Relaxed structures: Cmc21 Bi2GeO5(110) on Pnma LaAsTe(100)

2 cells of Bi2GeO5(110) on 2 of LaAsTe(100), with [1-10] along [010]; the film is strained by +0.8% and −3.3% in the plane and +0.9% along its normal. The learned potential PET-MAD placed the film on the substrate, for up to three pairs of terminations. DFT then relaxed up to 6 Å on each side of the interface, with the rest of the substrate held and the rest of the film rigid, and the same atoms of each slab alone.

The strained slab of Cmc21 Bi2GeO5(110) alone (32 Bi, 16 Ge and 80 O atoms), relaxed in r2SCAN+rVV10:
128
Lattice="8.3667 0 0 0 10.3601 0 0 0 33.6" pbc="T T F"
Bi 5.209 4.678 6.582
Bi 5.209 9.858 6.581
O 3.752 1.016 6.971
O 3.752 6.196 6.972
O 6.802 0.66 7.155
O 6.802 5.84 7.157
O 0.973 1.239 8.211
Ge 2.662 1.486 8.241
O 5.923 3.64 8.22
O 0.973 6.42 8.211
Ge 2.662 6.666 8.241
O 5.923 8.819 8.219
Bi 8.053 4.521 8.384
Bi 8.052 9.701 8.383
O 2.949 3.233 8.528
O 2.949 8.413 8.529
O 3.316 0.662 9.703
Bi 5.747 1.877 9.653
O 3.316 5.842 9.703
Bi 5.747 7.058 9.653
Ge 3.205 4.106 10.076
Ge 3.204 9.286 10.077
O 7.45 0.291 10.188
O 7.45 5.472 10.188
O 7.49 2.892 10.367
O 7.49 8.072 10.367
O 4.694 3.555 10.748
O 4.693 8.734 10.749
O 1.829 3.948 11.107
O 1.828 9.128 11.107
Bi 0.853 1.703 11.225
Bi 0.853 6.883 11.225
O 5.577 1.263 11.989
Bi 6.765 4.291 11.955
O 5.577 6.443 11.989
Bi 6.765 9.471 11.955
O 0.086 0.328 12.825
O 0.086 5.508 12.825
O 0.119 2.922 12.915
O 0.119 8.102 12.915
O 2.671 1.379 12.992
O 2.671 6.559 12.992
Ge 4.373 1.608 13.194
Ge 4.373 6.788 13.194
Bi 1.722 4.28 13.634
Bi 1.722 9.461 13.634
O 4.563 3.317 13.688
O 4.563 8.497 13.688
O 4.901 0.723 14.667
Bi 7.728 1.718 14.737
O 4.901 5.903 14.667
Bi 7.728 6.898 14.737
Ge 5.072 4.196 15.169
Ge 5.072 9.376 15.169
O 0.968 0.316 15.449
O 6.751 3.871 15.424
O 0.968 5.497 15.449
O 6.751 9.051 15.424
O 0.997 2.907 15.538
O 0.997 8.087 15.538
O 3.886 3.954 16.405
O 3.886 9.134 16.405
Bi 2.727 1.694 16.488
Bi 2.727 6.874 16.488
Bi 0.187 4.309 17.1
Bi 0.187 9.489 17.1
O 7.345 1.284 17.158
O 7.345 6.464 17.158
O 1.911 0.328 18.046
O 1.911 5.508 18.046
O 1.944 2.922 18.136
O 1.944 8.102 18.136
O 4.496 1.379 18.212
O 4.496 6.559 18.212
Ge 6.198 1.608 18.415
Ge 6.198 6.788 18.415
O 6.389 3.317 18.909
Bi 3.548 4.28 18.855
O 6.389 8.497 18.909
Bi 3.548 9.461 18.855
O 6.727 0.723 19.888
O 6.727 5.903 19.888
Bi 1.186 1.718 19.957
Bi 1.186 6.898 19.957
Ge 6.897 4.196 20.39
Ge 6.897 9.376 20.39
O 0.21 3.871 20.644
O 0.21 9.051 20.644
O 2.793 0.316 20.669
O 2.793 5.497 20.669
O 2.822 2.907 20.759
O 2.822 8.087 20.759
O 5.711 3.954 21.625
O 5.711 9.134 21.625
Bi 4.53 1.714 21.651
Bi 4.53 6.895 21.651
Bi 2.068 4.316 22.37
Bi 2.068 9.496 22.37
O 1.071 1.339 22.474
O 1.071 6.52 22.474
O 6.576 1.036 22.877
O 6.576 6.216 22.877
O 3.792 0.333 23.223
O 3.792 5.513 23.223
O 3.853 2.915 23.42
O 3.853 8.095 23.42
Ge 8.086 1.549 23.524
Ge 8.086 6.729 23.524
O 8 3.287 23.891
Bi 5.543 4.501 23.942
O 8 8.467 23.891
Bi 5.543 9.681 23.942
O 8.343 0.68 25.073
O 8.343 5.86 25.073
Bi 3.243 1.975 25.242
Bi 3.243 7.155 25.242
O 5.339 1.065 25.401
O 1.953 3.878 25.404
Ge 0.263 4.114 25.362
O 5.339 6.245 25.401
O 1.953 9.058 25.404
Ge 0.263 9.294 25.362
O 4.484 3.276 26.488
O 4.484 8.456 26.488
O 7.526 3.644 26.619
O 7.526 8.824 26.619
Bi 6.091 2.109 27.029
Bi 6.091 7.289 27.029
